Relaxed structures from a DFT study of the etch step HBr(g) → Br (on 3 Mo) + H (on 1 O) (HBr splitting its H-Br bond, starting over Mo and O) on Mo(110), with half a layer of O in threefold hollows (2×1)

They can include metastable forms and reference structures, such as a clean host or a free molecule. Learned potentials proposed many of the starting structures, and made any amorphous part.

A slab (Mo64O8), relaxed in r2SCAN+rVV10 with the first 32 atoms held:
72
Lattice="10.8912 0 0 -3.6304 10.2683 0 0 0 22.5" pbc="T T F"
Mo 0.908 1.284 6
Mo 3.63 1.284 6
Mo 6.353 1.284 6
Mo 9.076 1.284 6
Mo 0 3.851 6
Mo 2.723 3.851 6
Mo 5.446 3.851 6
Mo 8.168 3.851 6
Mo -0.908 6.418 6
Mo 1.815 6.418 6
Mo 4.538 6.418 6
Mo 7.261 6.418 6
Mo -1.815 8.985 6
Mo 0.908 8.985 6
Mo 3.63 8.985 6
Mo 6.353 8.985 6
Mo 0 0 8.223
Mo 2.723 0 8.223
Mo 5.446 0 8.223
Mo 8.168 0 8.223
Mo -0.908 2.567 8.223
Mo 1.815 2.567 8.223
Mo 4.538 2.567 8.223
Mo 7.261 2.567 8.223
Mo -1.815 5.134 8.223
Mo 0.908 5.134 8.223
Mo 3.63 5.134 8.223
Mo 6.353 5.134 8.223
Mo -2.723 7.701 8.223
Mo 0 7.701 8.223
Mo 2.723 7.701 8.223
Mo 5.446 7.701 8.223
Mo 3.611 1.297 10.431
Mo 9.056 1.298 10.431
Mo 2.704 3.865 10.432
Mo 8.149 3.865 10.431
Mo 1.796 6.432 10.431
Mo 7.241 6.432 10.43
Mo 0.888 8.999 10.43
Mo 6.334 8.999 10.431
Mo 0.901 1.292 10.484
Mo 6.347 1.292 10.485
Mo -0.006 3.859 10.484
Mo 5.44 3.859 10.484
Mo -0.914 6.426 10.485
Mo 4.532 6.427 10.484
Mo -1.822 8.993 10.485
Mo 3.624 8.993 10.484
Mo 5.335 0.082 12.631
Mo 10.781 0.082 12.63
Mo 4.428 2.649 12.631
Mo 9.873 2.648 12.631
Mo 3.521 5.216 12.632
Mo 8.967 5.216 12.632
Mo 2.612 7.782 12.632
Mo 8.058 7.781 12.631
Mo 1.833 2.539 12.698
Mo 7.278 2.539 12.699
Mo 0.927 5.106 12.699
Mo 6.372 5.106 12.698
Mo 0.018 7.673 12.699
Mo 5.464 7.674 12.698
Mo -0.89 10.239 12.699
Mo 4.555 10.241 12.699
O 1.302 0.916 13.81
O 6.747 0.916 13.811
O 0.394 3.483 13.81
O 5.839 3.484 13.81
O -0.511 6.051 13.811
O 4.935 6.051 13.81
O -1.422 8.617 13.81
O 4.025 8.618 13.81

A slab (BrHMo64O8), relaxed in r2SCAN+rVV10 with the first 32 atoms held:
74
Lattice="10.8912 0 0 -3.6304 10.2683 0 0 0 22.5" pbc="T T F"
Mo 0.908 1.284 6
Mo 3.63 1.284 6
Mo 6.353 1.284 6
Mo 9.076 1.284 6
Mo 0 3.851 6
Mo 2.723 3.851 6
Mo 5.446 3.851 6
Mo 8.168 3.851 6
Mo -0.908 6.418 6
Mo 1.815 6.418 6
Mo 4.538 6.418 6
Mo 7.261 6.418 6
Mo -1.815 8.985 6
Mo 0.908 8.985 6
Mo 3.63 8.985 6
Mo 6.353 8.985 6
Mo 0 0 8.223
Mo 2.723 0 8.223
Mo 5.446 0 8.223
Mo 8.168 0 8.223
Mo -0.908 2.567 8.223
Mo 1.815 2.567 8.223
Mo 4.538 2.567 8.223
Mo 7.261 2.567 8.223
Mo -1.815 5.134 8.223
Mo 0.908 5.134 8.223
Mo 3.63 5.134 8.223
Mo 6.353 5.134 8.223
Mo -2.723 7.701 8.223
Mo 0 7.701 8.223
Mo 2.723 7.701 8.223
Mo 5.446 7.701 8.223
Mo 3.613 1.295 10.426
Mo 9.055 1.3 10.434
Mo 2.709 3.869 10.437
Mo 8.148 3.863 10.43
Mo 1.806 6.428 10.434
Mo 7.243 6.432 10.429
Mo 0.888 9 10.425
Mo 6.334 9.006 10.426
Mo 0.903 1.293 10.482
Mo 6.345 1.293 10.487
Mo -0.006 3.858 10.484
Mo 5.432 3.868 10.49
Mo -0.913 6.427 10.48
Mo 4.534 6.427 10.491
Mo -1.822 8.993 10.483
Mo 3.624 8.995 10.482
Mo 5.333 0.077 12.634
Mo 10.777 0.076 12.63
Mo 4.423 2.64 12.625
Mo 9.861 2.653 12.64
Mo 8.955 5.211 12.631
Mo 2.613 7.787 12.612
Mo 8.059 7.783 12.625
Mo 1.82 2.524 12.675
Mo 7.278 2.536 12.702
Mo 0.906 5.112 12.666
Mo 6.368 5.103 12.693
Mo 3.504 5.183 12.704
Mo 0.015 7.671 12.693
Mo 5.464 7.67 12.688
Mo -0.89 10.233 12.695
Mo 4.554 10.24 12.702
O 1.302 0.906 13.807
O 6.74 0.91 13.816
O 0.421 3.469 13.848
O 5.837 3.475 13.814
O -0.506 6.043 13.808
O 4.99 6.074 13.828
O -1.42 8.611 13.81
O 4.023 8.61 13.804
H 1.399 4.163 15.209
Br 2.584 4.954 15.549

A slab (BrHMo64O8), relaxed in r2SCAN+rVV10 with the first 32 atoms held:
74
Lattice="10.8912 0 0 -3.6304 10.2683 0 0 0 22.5" pbc="T T F"
Mo 0.908 1.284 6
Mo 3.63 1.284 6
Mo 6.353 1.284 6
Mo 9.076 1.284 6
Mo 0 3.851 6
Mo 2.723 3.851 6
Mo 5.446 3.851 6
Mo 8.168 3.851 6
Mo -0.908 6.418 6
Mo 1.815 6.418 6
Mo 4.538 6.418 6
Mo 7.261 6.418 6
Mo -1.815 8.985 6
Mo 0.908 8.985 6
Mo 3.63 8.985 6
Mo 6.353 8.985 6
Mo 0 0 8.223
Mo 2.723 0 8.223
Mo 5.446 0 8.223
Mo 8.168 0 8.223
Mo -0.908 2.567 8.223
Mo 1.815 2.567 8.223
Mo 4.538 2.567 8.223
Mo 7.261 2.567 8.223
Mo -1.815 5.134 8.223
Mo 0.908 5.134 8.223
Mo 3.63 5.134 8.223
Mo 6.353 5.134 8.223
Mo -2.723 7.701 8.223
Mo 0 7.701 8.223
Mo 2.723 7.701 8.223
Mo 5.446 7.701 8.223
Mo 3.61 1.3 10.429
Mo 9.057 1.297 10.429
Mo 2.703 3.866 10.433
Mo 8.152 3.863 10.43
Mo 1.795 6.431 10.431
Mo 7.244 6.435 10.43
Mo 0.889 9 10.43
Mo 6.336 8.999 10.429
Mo 0.901 1.293 10.484
Mo 6.348 1.291 10.484
Mo -0.01 3.861 10.489
Mo 5.442 3.859 10.484
Mo -0.915 6.426 10.487
Mo 4.531 6.427 10.484
Mo -1.822 8.992 10.489
Mo 3.623 8.993 10.484
Mo 5.334 0.083 12.629
Mo 10.779 0.081 12.629
Mo 4.425 2.642 12.632
Mo 9.874 2.64 12.636
Mo 3.513 5.22 12.637
Mo 8.964 5.208 12.634
Mo 2.611 7.777 12.632
Mo 8.048 7.773 12.647
Mo 1.832 2.537 12.701
Mo 7.277 2.535 12.695
Mo 0.931 5.102 12.701
Mo 6.362 5.101 12.675
Mo 0.017 7.671 12.695
Mo 5.456 7.674 12.685
Mo -0.889 10.239 12.696
Mo 4.555 10.237 12.698
O 1.3 0.912 13.811
O 6.749 0.912 13.81
O 0.391 3.48 13.815
O 5.842 3.479 13.807
O -0.499 6.047 13.814
O 4.949 6.047 13.834
O -1.409 8.623 13.81
O 4.027 8.612 13.812
H 6.201 6.076 15.458
Br 7.603 6.201 15.761

A slab (BrHMo64O8), relaxed in r2SCAN+rVV10 with the first 32 atoms held:
74
Lattice="10.8912 0 0 -3.6304 10.2683 0 0 0 22.5" pbc="T T F"
Mo 0.908 1.284 6
Mo 3.63 1.284 6
Mo 6.353 1.284 6
Mo 9.076 1.284 6
Mo 0 3.851 6
Mo 2.723 3.851 6
Mo 5.446 3.851 6
Mo 8.168 3.851 6
Mo -0.908 6.418 6
Mo 1.815 6.418 6
Mo 4.538 6.418 6
Mo 7.261 6.418 6
Mo -1.815 8.985 6
Mo 0.908 8.985 6
Mo 3.63 8.985 6
Mo 6.353 8.985 6
Mo 0 0 8.223
Mo 2.723 0 8.223
Mo 5.446 0 8.223
Mo 8.168 0 8.223
Mo -0.908 2.567 8.223
Mo 1.815 2.567 8.223
Mo 4.538 2.567 8.223
Mo 7.261 2.567 8.223
Mo -1.815 5.134 8.223
Mo 0.908 5.134 8.223
Mo 3.63 5.134 8.223
Mo 6.353 5.134 8.223
Mo -2.723 7.701 8.223
Mo 0 7.701 8.223
Mo 2.723 7.701 8.223
Mo 5.446 7.701 8.223
Mo 3.612 1.299 10.435
Mo 9.054 1.301 10.415
Mo 8.146 3.861 10.41
Mo 7.24 6.433 10.417
Mo 0.9 8.996 10.435
Mo 6.341 9.009 10.417
Mo 0.903 1.293 10.48
Mo 6.347 1.288 10.481
Mo -0.013 3.847 10.463
Mo 2.704 3.87 10.454
Mo 5.424 3.868 10.495
Mo -0.905 6.422 10.469
Mo 1.808 6.43 10.456
Mo 4.524 6.43 10.519
Mo -1.821 8.994 10.48
Mo 3.626 8.997 10.478
Mo 5.336 0.06 12.631
Mo 10.79 0.091 12.624
Mo 4.43 2.657 12.646
Mo 9.869 2.653 12.604
Mo 8.941 5.216 12.605
Mo 8.053 7.793 12.621
Mo 1.816 2.54 12.7
Mo 7.272 2.53 12.688
Mo 0.894 5.115 12.708
Mo 6.412 5.088 12.679
Mo 3.518 5.157 12.71
Mo -0.023 7.69 12.672
Mo 5.469 7.703 12.661
Mo 2.592 7.767 12.685
Mo 4.556 10.233 12.681
Mo -0.881 10.25 12.699
O 1.301 0.914 13.809
O 6.754 0.905 13.8
O 0.37 3.445 13.816
O 5.867 3.479 13.824
O -0.583 6.058 13.781
O -1.429 8.631 13.809
O 4.112 8.64 13.829
O 5.137 6.058 13.997
Br 2.303 6.016 14.899
H 5.045 6.068 14.958
